Relaxed structures from a DFT study of gaseous WO; name: tungsten monoxide

They can include metastable forms and fragments. An ion may have rearranged or come apart. Learned potentials proposed many of the starting structures.

The neutral form of WO (1 O and 1 W atoms, triplet), relaxed in ωB97X-D3(BJ):
2
pbc="F F F"
W 0.747 -0.079 -0.342
O -0.747 0.079 0.342

The cation of WO (1 O and 1 W atoms, charge +1, quartet), relaxed in ωB97X-D3(BJ):
2
pbc="F F F"
W 0.741 -0.069 -0.335
O -0.741 0.069 0.335

The anion of WO (1 O and 1 W atoms, charge -1, quartet), relaxed in ωB97X-D3(BJ):
2
pbc="F F F"
W 0.774 -0.105 -0.349
O -0.774 0.105 0.349
